Relaxed structures: Pm-3m HoHg(111) on P63/mmc Mg(0001)

7 cells of HoHg(111) on 19 of Mg(0001), with [2-31] along [7-810]; the film is strained by +0.0% and +0.0% in the plane and +0.2% along its normal. The learned potential PET-MAD placed the film on the substrate, for up to three pairs of terminations. DFT then relaxed up to 6 Å on each side of the interface, with the rest of the substrate held and the rest of the film rigid, and the same atoms of each slab alone.

The interface (42 Hg, 42 Ho and 95 Mg atoms), relaxed in r2SCAN+rVV10:
179
Lattice="-1.5709 -13.6042 0 10.9962 -8.1625 0 0 0 38.4" pbc="T T F"
Mg 6.284 -18.139 7.115
Mg 9.425 -18.139 7.115
Mg 1.571 -15.418 7.115
Mg 4.713 -15.418 7.115
Mg 7.855 -15.418 7.115
Mg 0 -12.697 7.115
Mg 3.142 -12.697 7.115
Mg 6.284 -12.697 7.115
Mg 9.425 -12.697 7.115
Mg 1.571 -9.976 7.115
Mg 4.713 -9.976 7.115
Mg 7.855 -9.976 7.115
Mg 0 -7.255 7.115
Mg 3.142 -7.255 7.115
Mg 6.284 -7.255 7.115
Mg 9.425 -7.255 7.115
Mg 1.571 -4.534 7.115
Mg 4.713 -4.534 7.115
Mg 0 -1.814 7.115
Mg 9.427 -19.954 9.732
Mg 4.714 -17.233 9.732
Mg 7.856 -17.233 9.732
Mg 0.001 -14.512 9.732
Mg 3.143 -14.512 9.732
Mg 6.285 -14.512 9.732
Mg 9.427 -14.512 9.732
Mg 1.572 -11.791 9.732
Mg 4.714 -11.791 9.732
Mg 7.856 -11.791 9.732
Mg 0.001 -9.07 9.732
Mg 3.143 -9.07 9.732
Mg 6.285 -9.071 9.732
Mg 9.427 -9.071 9.732
Mg 1.572 -6.35 9.732
Mg 4.714 -6.35 9.732
Mg 7.856 -6.35 9.732
Mg 0.001 -3.629 9.732
Mg 3.143 -3.629 9.732
Mg 6.283 -18.139 12.329
Mg 9.425 -18.139 12.329
Mg 1.571 -15.418 12.329
Mg 4.713 -15.418 12.329
Mg 7.854 -15.418 12.329
Mg 0 -12.697 12.329
Mg 3.142 -12.697 12.329
Mg 6.283 -12.697 12.329
Mg 9.425 -12.697 12.329
Mg 1.571 -9.976 12.329
Mg 4.713 -9.976 12.329
Mg 7.854 -9.976 12.329
Mg 0 -7.256 12.329
Mg 3.142 -7.256 12.329
Mg 6.283 -7.256 12.329
Mg 9.425 -7.256 12.329
Mg 1.571 -4.535 12.329
Mg 4.713 -4.535 12.329
Mg 0 -1.814 12.329
Mg 9.413 -19.941 14.914
Mg 4.694 -17.257 14.922
Mg 7.836 -17.208 14.916
Mg -0.006 -14.524 14.918
Mg 3.181 -14.47 14.892
Mg 6.318 -14.51 14.945
Mg 1.58 -11.802 14.914
Mg 7.85 -11.779 14.864
Mg 3.164 -9.054 14.909
Mg 6.268 -9.074 14.947
Mg 0.008 -9.047 14.918
Mg 7.865 -6.381 14.902
Mg 1.525 -6.328 14.911
Mg 4.696 -6.311 14.927
Mg -0.003 -3.595 14.944
Mg 3.18 -3.626 14.912
Mg 9.416 -14.528 14.962
Mg 4.706 -11.761 14.958
Mg 9.45 -9.068 14.957
Mg 6.291 -18.253 17.399
Mg 9.414 -18.112 17.424
Mg 4.756 -15.454 17.409
Mg 1.694 -15.325 17.376
Mg -0.015 -12.69 17.42
Mg 9.415 -12.639 17.423
Mg 1.581 -9.977 17.396
Mg 7.818 -9.988 17.436
Mg 3.011 -7.198 17.412
Mg 6.226 -7.243 17.438
Mg 1.594 -4.459 17.41
Mg 6.323 -12.699 17.454
Mg 9.463 -7.224 17.644
Mg 7.825 -15.406 17.742
Mg 3.114 -12.66 17.685
Mg 4.718 -9.92 17.731
Mg -0.007 -7.292 17.702
Mg 0.024 -1.835 17.812
Mg 4.724 -4.489 18.545
Hg 5.915 -16.978 19.743
Hg 0.008 -10.81 19.666
Hg 9.741 -14.066 19.782
Hg 4.89 -12.127 19.783
Hg 8.941 -8.925 19.778
Hg 4.292 -7.321 19.767
Hg 2.411 -2.599 19.762
Ho 7.869 -11.716 20.445
Ho 3.75 -14.992 20.471
Ho 2.828 -9.964 20.531
Ho 7.1 -6.468 20.484
Ho 1.775 -5.457 20.484
Ho 8.905 -16.911 20.555
Ho -0.736 -13.634 20.56
Hg 6.886 -14.538 21.528
Hg 5.901 -9.411 21.489
Hg -0.175 -2.95 21.537
Hg 4.721 -4.431 21.597
Hg 2.076 -12.807 21.712
Hg 8.236 -19.714 21.759
Hg 0.728 -7.978 21.756
Ho 6.052 -17.359 22.735
Ho 9.812 -13.851 22.735
Ho 5.019 -12.272 22.73
Ho 8.775 -8.923 22.734
Ho 3.875 -7.283 22.74
Ho 2.711 -2.251 22.74
Ho 0.032 -10.784 22.771
Hg 4.059 -15.13 23.75
Hg 8.989 -16.701 23.765
Hg -0.908 -13.639 23.773
Hg 7.868 -11.684 23.841
Hg 2.968 -10.143 23.769
Hg 6.785 -6.633 23.752
Hg 1.798 -5.097 23.751
Ho 8.104 -19.586 24.789
Ho 6.982 -14.533 24.789
Ho 2.045 -12.978 24.789
Ho 5.86 -9.48 24.789
Ho 0.923 -7.925 24.789
Ho 4.738 -4.427 24.789
Ho -0.199 -2.872 24.789
Hg 6.084 -17.383 25.848
Hg 9.899 -13.885 25.848
Hg 4.962 -12.33 25.848
Hg 0.025 -10.775 25.848
Hg 8.777 -8.832 25.848
Hg 3.84 -7.277 25.848
Hg 2.718 -2.224 25.848
Ho 8.998 -16.738 26.908
Ho 4.061 -15.183 26.908
Ho -0.876 -13.629 26.908
Ho 7.876 -11.685 26.908
Ho 2.939 -10.13 26.908
Ho 6.754 -6.632 26.908
Ho 1.817 -5.077 26.908
Hg 8.103 -19.587 28.063
Hg 6.98 -14.534 28.063
Hg 2.044 -12.979 28.063
Hg 5.858 -9.481 28.063
Hg 0.921 -7.926 28.063
Hg 4.736 -4.428 28.063
Hg -0.201 -2.873 28.063
Ho 6.076 -17.388 29.13
Ho 9.891 -13.889 29.13
Ho 4.954 -12.335 29.13
Ho 0.017 -10.78 29.13
Ho 8.769 -8.836 29.13
Ho 3.832 -7.282 29.13
Ho 2.71 -2.229 29.13
Hg 8.998 -16.74 30.423
Hg 4.061 -15.185 30.423
Hg -0.876 -13.63 30.423
Hg 7.876 -11.687 30.423
Hg 2.939 -10.132 30.423
Hg 6.754 -6.634 30.423
Hg 1.817 -5.079 30.423
Ho 8.101 -19.59 31.156
Ho 6.979 -14.537 31.156
Ho 2.042 -12.983 31.156
Ho 5.857 -9.484 31.156
Ho 0.92 -7.93 31.156
Ho 4.735 -4.431 31.156
Ho -0.202 -2.877 31.156

The strained slab of Pm-3m HoHg(111) alone (42 Hg and 42 Ho atoms), relaxed in r2SCAN+rVV10:
84
Lattice="-1.5709 -13.6042 0 10.9962 -8.1625 0 0 0 25.6" pbc="T T F"
Hg 6.073 -17.35 7.161
Hg 9.888 -13.854 7.162
Hg 4.951 -12.297 7.161
Hg 0.014 -10.742 7.161
Hg 8.766 -8.799 7.161
Hg 3.83 -7.243 7.162
Hg 2.704 -2.19 7.162
Ho 8.991 -16.707 8.027
Ho 4.052 -15.15 8.025
Ho -0.886 -13.594 8.027
Ho 7.869 -11.653 8.025
Ho 2.932 -10.096 8.025
Ho 6.75 -6.598 8.025
Ho 1.809 -5.044 8.025
Hg 8.09 -19.559 8.98
Hg 6.968 -14.506 8.97
Hg 2.03 -12.951 8.971
Hg 5.846 -9.453 8.97
Hg 0.909 -7.898 8.973
Hg 4.723 -4.401 8.971
Hg -0.213 -2.845 8.972
Ho 6.077 -17.349 10.111
Ho 9.894 -13.852 10.111
Ho 4.958 -12.298 10.11
Ho 0.024 -10.743 10.112
Ho 8.771 -8.802 10.111
Ho 3.837 -7.245 10.11
Ho 2.714 -2.192 10.111
Hg 8.999 -16.711 11.194
Hg 4.062 -15.155 11.195
Hg -0.875 -13.602 11.194
Hg 7.876 -11.659 11.195
Hg 2.942 -10.103 11.195
Hg 6.755 -6.606 11.194
Hg 1.819 -5.051 11.194
Ho 8.102 -19.558 12.199
Ho 6.98 -14.505 12.199
Ho 2.043 -12.95 12.199
Ho 5.858 -9.452 12.199
Ho 0.921 -7.897 12.199
Ho 4.736 -4.399 12.199
Ho -0.201 -2.844 12.199
Hg 6.082 -17.355 13.257
Hg 9.897 -13.857 13.257
Hg 4.96 -12.302 13.257
Hg 0.023 -10.748 13.257
Hg 8.775 -8.804 13.257
Hg 3.838 -7.249 13.257
Hg 2.716 -2.196 13.257
Ho 8.996 -16.71 14.317
Ho 4.059 -15.156 14.317
Ho -0.878 -13.601 14.317
Ho 7.874 -11.658 14.317
Ho 2.937 -10.103 14.317
Ho 6.752 -6.605 14.317
Ho 1.814 -5.05 14.317
Hg 8.101 -19.559 15.472
Hg 6.978 -14.506 15.472
Hg 2.042 -12.952 15.472
Hg 5.856 -9.453 15.472
Hg 0.919 -7.899 15.472
Hg 4.734 -4.4 15.472
Hg -0.203 -2.846 15.472
Ho 6.074 -17.36 16.54
Ho 9.889 -13.862 16.54
Ho 4.952 -12.307 16.54
Ho 0.015 -10.752 16.54
Ho 8.767 -8.809 16.54
Ho 3.83 -7.254 16.54
Ho 2.708 -2.201 16.54
Hg 8.996 -16.712 17.833
Hg 4.059 -15.158 17.833
Hg -0.878 -13.603 17.833
Hg 7.874 -11.659 17.833
Hg 2.937 -10.104 17.833
Hg 6.752 -6.606 17.833
Hg 1.815 -5.051 17.833
Ho 8.099 -19.563 18.565
Ho 6.977 -14.51 18.565
Ho 2.04 -12.955 18.565
Ho 5.855 -9.457 18.565
Ho 0.918 -7.902 18.565
Ho 4.733 -4.404 18.565
Ho -0.204 -2.849 18.565

The interface (42 Hg, 42 Ho and 95 Mg atoms), relaxed in r2SCAN+rVV10:
179
Lattice="-1.5709 -13.6042 0 10.9962 -8.1625 0 0 0 38.4" pbc="T T F"
Mg 6.284 -18.139 7.003
Mg 9.425 -18.139 7.003
Mg 1.571 -15.418 7.003
Mg 4.713 -15.418 7.003
Mg 7.855 -15.418 7.003
Mg 0 -12.697 7.003
Mg 3.142 -12.697 7.003
Mg 6.284 -12.697 7.003
Mg 9.425 -12.697 7.003
Mg 1.571 -9.976 7.003
Mg 4.713 -9.976 7.003
Mg 7.855 -9.976 7.003
Mg 0 -7.255 7.003
Mg 3.142 -7.255 7.003
Mg 6.284 -7.255 7.003
Mg 9.425 -7.255 7.003
Mg 1.571 -4.534 7.003
Mg 4.713 -4.534 7.003
Mg 0 -1.814 7.003
Mg 9.427 -19.954 9.62
Mg 4.714 -17.233 9.62
Mg 7.856 -17.233 9.62
Mg 0.001 -14.512 9.62
Mg 3.143 -14.512 9.62
Mg 6.285 -14.512 9.62
Mg 9.427 -14.512 9.62
Mg 1.572 -11.791 9.62
Mg 4.714 -11.791 9.62
Mg 7.856 -11.791 9.62
Mg 0.001 -9.07 9.62
Mg 3.143 -9.07 9.62
Mg 6.285 -9.071 9.62
Mg 9.427 -9.071 9.62
Mg 1.572 -6.35 9.62
Mg 4.714 -6.35 9.62
Mg 7.856 -6.35 9.62
Mg 0.001 -3.629 9.62
Mg 3.143 -3.629 9.62
Mg 6.283 -18.139 12.217
Mg 9.425 -18.139 12.217
Mg 1.571 -15.418 12.217
Mg 4.713 -15.418 12.217
Mg 7.854 -15.418 12.217
Mg 0 -12.697 12.217
Mg 3.142 -12.697 12.217
Mg 6.283 -12.697 12.217
Mg 9.425 -12.697 12.217
Mg 1.571 -9.976 12.217
Mg 4.713 -9.976 12.217
Mg 7.854 -9.976 12.217
Mg 0 -7.256 12.217
Mg 3.142 -7.256 12.217
Mg 6.283 -7.256 12.217
Mg 9.425 -7.256 12.217
Mg 1.571 -4.535 12.217
Mg 4.713 -4.535 12.217
Mg 0 -1.814 12.217
Mg -0.069 -14.576 14.557
Mg 6.408 -14.463 14.612
Mg 7.714 -11.723 14.682
Mg 3.007 -8.966 14.715
Mg 0.097 -3.665 14.746
Mg 3.176 -3.539 14.682
Mg 4.725 -17.308 14.834
Mg 4.689 -11.912 14.75
Mg 9.448 -19.945 14.858
Mg 9.467 -14.447 14.92
Mg 1.601 -11.654 14.95
Mg 6.282 -9 14.857
Mg 1.544 -6.374 14.86
Mg 4.794 -6.373 14.864
Mg 3.062 -14.487 14.991
Mg 7.835 -17.215 15.135
Mg 9.411 -9.113 15.072
Mg -0.208 -8.868 16.307
Mg 8.004 -6.495 16.429
Mg 5.281 -15.321 17.003
Mg 0.493 -13.486 17.02
Mg 9.303 -11.755 16.984
Mg 4.337 -10.139 16.972
Mg 3.205 -5.124 17.01
Mg 8.263 -14.659 17.821
Mg 1.208 -2.856 17.829
Mg 9.412 -19.492 17.924
Mg 3.411 -12.965 17.933
Mg 7.341 -9.528 17.853
Mg 2.325 -7.944 17.907
Mg 6.032 -4.523 17.996
Mg 0.256 -5.742 18.062
Mg 6.343 -12.371 18.197
Mg 5.236 -7.371 18.189
Mg 2.497 -15.857 18.329
Mg 7.313 -17.42 18.427
Mg 1.413 -10.775 18.362
Mg 10.236 -8.829 18.362
Ho -0.623 -8.553 19.786
Ho 8.114 -6.688 19.856
Ho 5.403 -15.169 20.023
Ho 0.514 -13.63 20.047
Ho 9.266 -11.747 19.997
Ho 4.355 -10.157 19.998
Ho 3.163 -5.132 20.014
Hg 9.46 -19.565 20.792
Hg 8.354 -14.6 20.793
Hg 7.267 -9.504 20.827
Hg 1.173 -2.883 20.813
Hg 4.585 -18.058 20.866
Hg 3.42 -12.976 20.905
Hg 2.283 -7.991 20.861
Ho 7.479 -17.414 21.921
Ho 6.366 -12.354 21.948
Ho 1.364 -10.775 21.942
Ho 10.155 -8.824 21.927
Ho 5.228 -7.301 21.925
Ho 0.267 -5.768 21.918
Ho 2.525 -15.871 21.959
Hg -0.623 -8.593 22.993
Hg 8.128 -6.646 23.008
Hg 5.454 -15.217 23.08
Hg 0.512 -13.658 23.09
Hg 9.27 -11.684 23.068
Hg 4.304 -10.156 23.07
Hg 3.189 -5.119 23.075
Ho 9.479 -19.603 24.016
Ho 4.553 -18.06 24.028
Ho 8.368 -14.553 24.008
Ho 3.428 -12.997 24.018
Ho 7.236 -9.497 24.008
Ho 2.303 -7.948 24.026
Ho 1.18 -2.899 24
Hg 7.474 -17.401 25.073
Hg 2.537 -15.846 25.073
Hg 6.352 -12.348 25.073
Hg 1.415 -10.793 25.073
Hg 10.167 -8.85 25.073
Hg 5.23 -7.295 25.073
Hg 0.293 -5.74 25.073
Ho 5.454 -15.198 26.131
Ho 0.517 -13.644 26.131
Ho 9.269 -11.7 26.131
Ho 4.332 -10.145 26.131
Ho -0.605 -8.591 26.131
Ho 8.147 -6.647 26.131
Ho 3.21 -5.092 26.131
Hg 9.495 -19.601 27.206
Hg 4.558 -18.046 27.206
Hg 8.373 -14.548 27.206
Hg 3.436 -12.993 27.206
Hg 7.251 -9.495 27.206
Hg 2.313 -7.94 27.206
Hg 1.191 -2.887 27.206
Ho 7.469 -17.402 28.27
Ho 2.532 -15.847 28.27
Ho 6.347 -12.349 28.27
Ho 1.41 -10.794 28.27
Ho 10.162 -8.851 28.27
Ho 5.225 -7.296 28.27
Ho 0.288 -5.741 28.27
Hg 5.455 -15.201 29.431
Hg 0.517 -13.646 29.431
Hg 9.27 -11.703 29.431
Hg 4.332 -10.148 29.431
Hg -0.605 -8.593 29.431
Hg 8.148 -6.65 29.431
Hg 3.211 -5.095 29.431
Ho 9.493 -19.61 30.406
Ho 4.556 -18.055 30.406
Ho 8.371 -14.557 30.406
Ho 3.434 -13.002 30.406
Ho 7.249 -9.504 30.406
Ho 2.312 -7.949 30.406
Ho 1.19 -2.896 30.406
Hg 7.473 -17.405 31.296
Hg 2.536 -15.851 31.296
Hg 6.351 -12.353 31.296
Hg 1.414 -10.798 31.296
Hg 10.166 -8.854 31.296
Hg 5.229 -7.3 31.296
Hg 0.292 -5.745 31.296

The strained slab of Pm-3m HoHg(111) alone (42 Hg and 42 Ho atoms), relaxed in r2SCAN+rVV10:
84
Lattice="-1.5709 -13.6042 0 10.9962 -8.1625 0 0 0 25.6" pbc="T T F"
Ho 5.413 -15.187 7.28
Ho 0.474 -13.632 7.278
Ho 9.226 -11.688 7.279
Ho 4.29 -10.133 7.279
Ho -0.646 -8.577 7.28
Ho 8.105 -6.634 7.279
Ho 3.168 -5.079 7.281
Hg 9.461 -19.583 7.992
Hg 4.523 -18.029 7.999
Hg 8.339 -14.531 7.996
Hg 3.401 -12.976 7.989
Hg 7.216 -9.476 7.992
Hg 2.28 -7.922 7.997
Hg 1.157 -2.87 7.994
Ho 7.439 -17.396 9.188
Ho 2.5 -15.838 9.187
Ho 6.314 -12.342 9.186
Ho 1.379 -10.79 9.186
Ho 10.13 -8.844 9.187
Ho 5.194 -7.291 9.188
Ho 0.256 -5.734 9.188
Hg 5.427 -15.189 10.288
Hg 0.491 -13.636 10.287
Hg 9.242 -11.692 10.288
Hg 4.306 -10.141 10.287
Hg -0.63 -8.585 10.289
Hg 8.123 -6.642 10.289
Hg 3.184 -5.084 10.289
Ho 9.468 -19.597 11.311
Ho 4.53 -18.042 11.307
Ho 8.345 -14.543 11.308
Ho 3.408 -12.989 11.312
Ho 7.223 -9.491 11.31
Ho 2.287 -7.936 11.308
Ho 1.163 -2.882 11.309
Hg 7.449 -17.395 12.342
Hg 2.512 -15.841 12.342
Hg 6.327 -12.343 12.342
Hg 1.39 -10.788 12.342
Hg 10.142 -8.844 12.342
Hg 5.205 -7.29 12.342
Hg 0.268 -5.735 12.342
Ho 5.429 -15.193 13.401
Ho 0.492 -13.638 13.401
Ho 9.244 -11.695 13.401
Ho 4.307 -10.14 13.401
Ho -0.63 -8.585 13.401
Ho 8.122 -6.642 13.401
Ho 3.185 -5.087 13.401
Hg 9.47 -19.595 14.476
Hg 4.533 -18.041 14.476
Hg 8.348 -14.542 14.476
Hg 3.411 -12.988 14.476
Hg 7.226 -9.489 14.476
Hg 2.288 -7.934 14.476
Hg 1.167 -2.882 14.476
Ho 7.444 -17.397 15.539
Ho 2.507 -15.842 15.539
Ho 6.322 -12.344 15.539
Ho 1.385 -10.789 15.539
Ho 10.137 -8.845 15.539
Ho 5.2 -7.291 15.539
Ho 0.263 -5.736 15.539
Hg 5.43 -15.196 16.701
Hg 0.493 -13.641 16.701
Hg 9.245 -11.698 16.701
Hg 4.308 -10.143 16.701
Hg -0.629 -8.588 16.701
Hg 8.123 -6.645 16.701
Hg 3.185 -5.09 16.701
Ho 9.468 -19.604 17.675
Ho 4.531 -18.05 17.675
Ho 8.346 -14.551 17.675
Ho 3.409 -12.997 17.675
Ho 7.224 -9.498 17.675
Ho 2.287 -7.944 17.675
Ho 1.165 -2.891 17.675
Hg 7.448 -17.4 18.566
Hg 2.511 -15.845 18.566
Hg 6.326 -12.347 18.566
Hg 1.389 -10.792 18.566
Hg 10.141 -8.849 18.566
Hg 5.204 -7.294 18.566
Hg 0.267 -5.739 18.566
